Relaxed structures: P-3m1 BaMg2As2(10-11) on Immm RbO(011)

4 cells of BaMg2As2(10-11) on 8 of RbO(011), with [1-210] along [01-1]; the film is strained by +3.0% and −4.2% in the plane and +0.4% along its normal. The learned potential PET-MAD placed the film on the substrate, for up to three pairs of terminations. DFT then relaxed up to 6 Å on each side of the interface, with the rest of the substrate held and the rest of the film rigid, and the same atoms of each slab alone.

The interface (56 As, 28 Ba, 56 Mg, 64 O and 64 Rb atoms), relaxed in r2SCAN+rVV10:
268
Lattice="0 9.2067 0 -16.5601 0 0 0 0 56" pbc="T T F"
Rb -12.433 1.628 7.591
Rb -8.293 1.628 7.591
Rb -4.153 1.628 7.591
Rb -0.013 1.628 7.591
Rb -14.503 6.231 7.591
Rb -10.363 6.231 7.591
Rb -6.223 6.231 7.591
Rb -2.083 6.231 7.591
O -12.436 4.455 8.146
O -8.296 4.455 8.146
O -4.156 4.455 8.146
O -0.016 4.455 8.146
O -14.506 9.058 8.146
O -10.366 9.058 8.146
O -6.226 9.058 8.146
O -2.086 9.058 8.146
O -14.508 0.84 9.294
O -10.367 0.84 9.294
O -6.228 0.84 9.294
O -2.087 0.84 9.294
O -12.437 5.443 9.294
O -8.297 5.443 9.294
O -4.157 5.443 9.294
O -0.017 5.443 9.294
Rb -14.502 3.648 9.836
Rb -10.362 3.648 9.836
Rb -6.222 3.648 9.836
Rb -2.082 3.648 9.836
Rb -12.432 8.251 9.836
Rb -8.292 8.251 9.836
Rb -4.151 8.251 9.836
Rb -0.011 8.251 9.836
Rb -14.49 0.906 12.158
Rb -10.35 0.906 12.158
Rb -6.21 0.906 12.158
Rb -2.07 0.906 12.158
Rb -12.42 5.509 12.158
Rb -8.28 5.509 12.158
Rb -4.14 5.509 12.158
Rb 0 5.509 12.158
O -14.49 3.704 12.694
O -10.35 3.704 12.694
O -6.21 3.704 12.694
O -2.07 3.704 12.694
O -12.42 8.307 12.694
O -8.28 8.307 12.694
O -4.14 8.307 12.694
O 0 8.307 12.694
O -12.42 0.08 13.85
O -8.28 0.08 13.85
O -4.14 0.08 13.85
O 0 0.08 13.85
O -14.49 4.683 13.85
O -10.35 4.683 13.85
O -6.21 4.683 13.85
O -2.07 4.683 13.85
Rb -12.42 2.878 14.387
Rb -8.28 2.878 14.387
Rb -4.14 2.878 14.387
Rb 0 2.878 14.387
Rb -14.49 7.481 14.387
Rb -10.35 7.481 14.387
Rb -6.21 7.481 14.387
Rb -2.07 7.481 14.387
Rb -12.42 0.149 16.698
Rb -8.28 0.149 16.698
Rb -4.14 0.149 16.698
Rb 0 0.149 16.698
Rb -14.49 4.752 16.698
Rb -10.35 4.752 16.698
Rb -6.21 4.752 16.698
Rb -2.07 4.752 16.698
O -12.42 2.947 17.235
O -8.28 2.947 17.235
O -4.14 2.947 17.235
O 0 2.947 17.235
O -14.49 7.55 17.235
O -10.35 7.55 17.235
O -6.21 7.55 17.235
O -2.07 7.55 17.235
O -12.42 3.926 18.391
O -8.28 3.926 18.391
O -4.14 3.926 18.391
O 0 3.926 18.391
O -14.49 8.53 18.391
O -10.35 8.53 18.391
O -6.21 8.53 18.391
O -2.07 8.53 18.391
Rb -2.054 2.141 18.909
Rb -14.509 2.157 18.933
Rb -10.36 2.15 18.903
Rb -6.207 2.161 18.949
Rb -12.438 6.696 18.909
Rb -8.276 6.662 18.937
Rb -4.125 6.718 18.907
Rb 0.001 6.742 18.914
Rb -14.479 8.693 21.134
Rb -16.55 4.128 21.205
Rb -10.352 8.541 21.227
Rb -6.203 8.553 21.21
Rb -2.079 8.687 21.162
Rb -4.201 4.009 21.274
Rb -12.368 3.935 21.41
O -2.11 2.302 21.691
O -12.429 6.749 21.706
O -4.152 6.792 21.729
O -16.528 6.922 21.734
O -14.495 2.281 21.787
Rb -8.384 3.776 21.779
O -8.244 6.483 21.783
O -6.221 2.207 22.288
O -10.475 2.053 22.507
O -12.43 7.836 22.742
O -2.11 3.355 22.768
O -8.24 7.573 22.797
O -4.157 7.854 22.793
O -16.534 8.015 22.767
O -14.506 3.315 22.884
Rb -0.075 1.57 23.399
Rb -2.026 6.192 23.424
Rb -10.46 6.044 23.52
Rb -6.06 5.971 23.512
Rb -14.501 6.195 23.469
Rb -8.295 0.815 23.566
Rb -3.921 1.355 23.609
Rb -12.766 1.196 23.702
O -6.355 2.803 23.659
O -10.338 2.928 23.724
Mg -10.428 2.722 25.712
Ba -6.652 2.723 26.177
Mg -2.016 0.221 26.602
Mg -2.029 4.812 26.578
As -9.1 4.936 26.679
Mg -10.255 7.285 26.658
As -9.12 0.411 26.754
As -0.828 2.529 26.806
As -0.81 7.127 26.789
Ba -14.999 0.236 26.998
Ba -14.992 4.817 26.954
Ba -6.782 7.278 26.964
As -12.714 2.589 27.13
As -4.466 0.297 27.191
As -4.471 4.918 27.179
As -12.724 7.181 27.198
Mg -11.474 0.441 28.012
Mg -11.473 4.808 27.978
Mg -3.337 2.568 28.071
Mg -3.286 7.168 28.068
Mg -8.668 0.372 29.402
Mg -8.664 4.84 29.363
Mg -0.413 2.57 29.463
Mg -0.405 7.165 29.461
As -15.718 0.272 30.195
As -7.431 2.604 30.2
As -15.718 4.874 30.19
As -7.458 7.204 30.162
Ba -5.14 0.312 30.438
Ba -13.364 2.59 30.435
Ba -5.143 4.876 30.433
Ba -13.345 7.182 30.429
As -11.029 0.294 30.674
As -2.76 2.59 30.686
As -11.018 4.881 30.653
As -2.759 7.191 30.687
Mg -1.513 0.285 31.427
Mg -9.793 2.586 31.427
Mg -1.513 4.888 31.427
Mg -9.793 7.19 31.427
Mg -15.296 0.291 32.898
Mg -7.016 2.593 32.898
Mg -15.296 4.895 32.898
Mg -7.016 7.197 32.898
As -5.779 0.288 33.684
As -14.059 2.59 33.684
As -5.779 4.891 33.684
As -14.059 7.193 33.684
Ba -11.715 0.285 33.898
Ba -3.435 2.587 33.898
Ba -11.715 4.889 33.898
Ba -3.435 7.191 33.898
As -1.089 0.285 34.112
As -9.369 2.587 34.112
As -1.089 4.888 34.112
As -9.369 7.19 34.112
Mg -8.134 0.285 34.901
Mg -16.414 2.586 34.901
Mg -8.134 4.888 34.901
Mg -16.414 7.19 34.901
Mg -5.357 0.291 36.371
Mg -13.637 2.593 36.371
Mg -5.357 4.895 36.371
Mg -13.637 7.197 36.371
As -12.4 0.288 37.157
As -4.12 2.59 37.157
As -12.4 4.891 37.157
As -4.12 7.193 37.157
Ba -1.776 0.285 37.371
Ba -10.056 2.587 37.371
Ba -1.776 4.889 37.371
Ba -10.056 7.191 37.371
As -7.71 0.285 37.585
As -15.99 2.587 37.585
As -7.71 4.888 37.585
As -15.99 7.19 37.585
Mg -14.755 0.285 38.374
Mg -6.474 2.586 38.374
Mg -14.755 4.888 38.374
Mg -6.474 7.19 38.374
Mg -11.978 0.291 39.844
Mg -3.697 2.593 39.844
Mg -11.978 4.895 39.844
Mg -3.697 7.197 39.844
As -2.46 0.288 40.63
As -10.741 2.59 40.63
As -2.46 4.891 40.63
As -10.741 7.193 40.63
Ba -8.396 0.285 40.844
Ba -0.116 2.587 40.844
Ba -8.396 4.889 40.844
Ba -0.116 7.191 40.844
As -14.331 0.285 41.058
As -6.05 2.587 41.058
As -14.331 4.888 41.058
As -6.05 7.19 41.058
Mg -4.815 0.285 41.847
Mg -13.095 2.586 41.847
Mg -4.815 4.888 41.847
Mg -13.095 7.19 41.847
Mg -2.038 0.291 43.317
Mg -10.318 2.593 43.317
Mg -2.038 4.895 43.317
Mg -10.318 7.197 43.317
As -9.083 0.29 44.05
As -0.803 2.591 44.05
As -9.083 4.893 44.05
As -0.803 7.195 44.05
Ba -15 0.289 44.285
Ba -6.72 2.59 44.285
Ba -15 4.892 44.285
Ba -6.72 7.194 44.285
As -4.382 0.288 44.588
As -12.662 2.59 44.588
As -4.382 4.892 44.588
As -12.662 7.193 44.588
Mg -11.416 0.289 45.337
Mg -3.136 2.591 45.337
Mg -11.416 4.892 45.337
Mg -3.136 7.194 45.337
Mg -8.562 0.29 46.672
Mg -0.282 2.592 46.672
Mg -8.562 4.894 46.672
Mg -0.282 7.195 46.672
As -15.632 0.289 47.491
As -7.352 2.591 47.491
As -15.632 4.892 47.491
As -7.352 7.194 47.491
Ba -5.092 0.289 47.905
Ba -13.372 2.591 47.905
Ba -5.092 4.892 47.905
Ba -13.372 7.194 47.905
As -10.964 0.291 48.023
As -2.684 2.593 48.023
As -10.964 4.895 48.023
As -2.684 7.196 48.023
Mg -1.453 0.293 48.375
Mg -9.734 2.595 48.375
Mg -1.453 4.896 48.375
Mg -9.734 7.198 48.375

The strained slab of P-3m1 BaMg2As2(10-11) alone (56 As, 28 Ba and 56 Mg atoms), relaxed in r2SCAN+rVV10:
140
Lattice="0 9.2067 0 -16.5601 0 0 0 0 35.84" pbc="T T F"
Mg -2.123 0.282 6.932
Mg -10.403 2.584 6.932
Mg -2.123 4.885 6.931
Mg -10.403 7.187 6.931
As -9.169 0.283 7.269
As -0.889 2.584 7.269
As -9.169 4.886 7.269
As -0.889 7.187 7.269
Ba -15.055 0.283 7.407
Ba -6.775 2.584 7.407
Ba -15.056 4.886 7.41
Ba -6.776 7.187 7.409
As -4.506 0.282 7.793
As -12.786 2.584 7.793
As -4.506 4.886 7.793
As -12.786 7.187 7.793
Mg -11.568 0.282 8.612
Mg -3.288 2.584 8.612
Mg -11.568 4.886 8.612
Mg -3.288 7.187 8.612
Mg -8.713 0.283 9.959
Mg -0.434 2.584 9.959
Mg -8.713 4.886 9.959
Mg -0.433 7.188 9.959
As -15.749 0.283 10.711
As -7.469 2.585 10.711
As -15.749 4.887 10.711
As -7.469 7.189 10.711
Ba -5.136 0.283 11.005
Ba -13.416 2.585 11.005
Ba -5.136 4.886 11.004
Ba -13.416 7.189 11.005
As -11.049 0.282 11.24
As -2.769 2.584 11.24
As -11.049 4.886 11.24
As -2.769 7.188 11.24
Mg -1.536 0.282 11.979
Mg -9.816 2.583 11.979
Mg -1.536 4.885 11.979
Mg -9.816 7.187 11.979
Mg -15.319 0.289 13.449
Mg -7.039 2.59 13.449
Mg -15.319 4.892 13.449
Mg -7.039 7.194 13.449
As -5.802 0.285 14.235
As -14.082 2.587 14.235
As -5.802 4.889 14.235
As -14.082 7.19 14.235
Ba -11.738 0.283 14.449
Ba -3.458 2.584 14.449
Ba -11.738 4.886 14.449
Ba -3.458 7.188 14.449
As -1.112 0.282 14.664
As -9.392 2.584 14.664
As -1.112 4.885 14.664
As -9.392 7.187 14.664
Mg -8.157 0.282 15.452
Mg -16.437 2.583 15.452
Mg -8.157 4.885 15.452
Mg -16.437 7.187 15.452
Mg -5.38 0.289 16.922
Mg -13.66 2.59 16.922
Mg -5.38 4.892 16.922
Mg -13.66 7.194 16.922
As -12.423 0.285 17.709
As -4.143 2.587 17.709
As -12.423 4.889 17.709
As -4.143 7.19 17.709
Ba -1.799 0.283 17.922
Ba -10.079 2.584 17.922
Ba -1.799 4.886 17.922
Ba -10.079 7.188 17.922
As -7.733 0.282 18.137
As -16.013 2.584 18.137
As -7.733 4.885 18.137
As -16.013 7.187 18.137
Mg -14.778 0.282 18.925
Mg -6.497 2.583 18.925
Mg -14.778 4.885 18.925
Mg -6.497 7.187 18.925
Mg -12.001 0.289 20.395
Mg -3.72 2.59 20.395
Mg -12.001 4.892 20.395
Mg -3.72 7.194 20.395
As -2.483 0.285 21.182
As -10.764 2.587 21.182
As -2.483 4.889 21.182
As -10.764 7.19 21.182
Ba -8.419 0.283 21.395
Ba -0.139 2.584 21.395
Ba -8.419 4.886 21.395
Ba -0.139 7.188 21.395
As -14.354 0.282 21.61
As -6.073 2.584 21.61
As -14.354 4.885 21.61
As -6.073 7.187 21.61
Mg -4.838 0.282 22.398
Mg -13.118 2.583 22.398
Mg -4.838 4.885 22.398
Mg -13.118 7.187 22.398
Mg -2.061 0.289 23.869
Mg -10.341 2.59 23.869
Mg -2.061 4.892 23.869
Mg -10.341 7.194 23.869
As -9.106 0.287 24.602
As -0.826 2.588 24.602
As -9.106 4.89 24.602
As -0.826 7.192 24.602
Ba -15.023 0.286 24.837
Ba -6.743 2.587 24.837
Ba -15.023 4.889 24.837
Ba -6.743 7.191 24.837
As -4.405 0.285 25.139
As -12.685 2.587 25.139
As -4.405 4.889 25.139
As -12.685 7.191 25.139
Mg -11.439 0.286 25.888
Mg -3.159 2.588 25.888
Mg -11.439 4.89 25.888
Mg -3.159 7.191 25.888
Mg -8.585 0.287 27.224
Mg -0.305 2.589 27.224
Mg -8.585 4.891 27.224
Mg -0.305 7.192 27.224
As -15.655 0.286 28.043
As -7.375 2.588 28.043
As -15.655 4.89 28.043
As -7.375 7.191 28.043
Ba -5.115 0.286 28.457
Ba -13.395 2.588 28.457
Ba -5.115 4.889 28.457
Ba -13.395 7.191 28.457
As -10.987 0.288 28.574
As -2.707 2.59 28.574
As -10.987 4.892 28.574
As -2.707 7.194 28.574
Mg -1.476 0.29 28.927
Mg -9.757 2.592 28.927
Mg -1.476 4.894 28.927
Mg -9.757 7.195 28.927
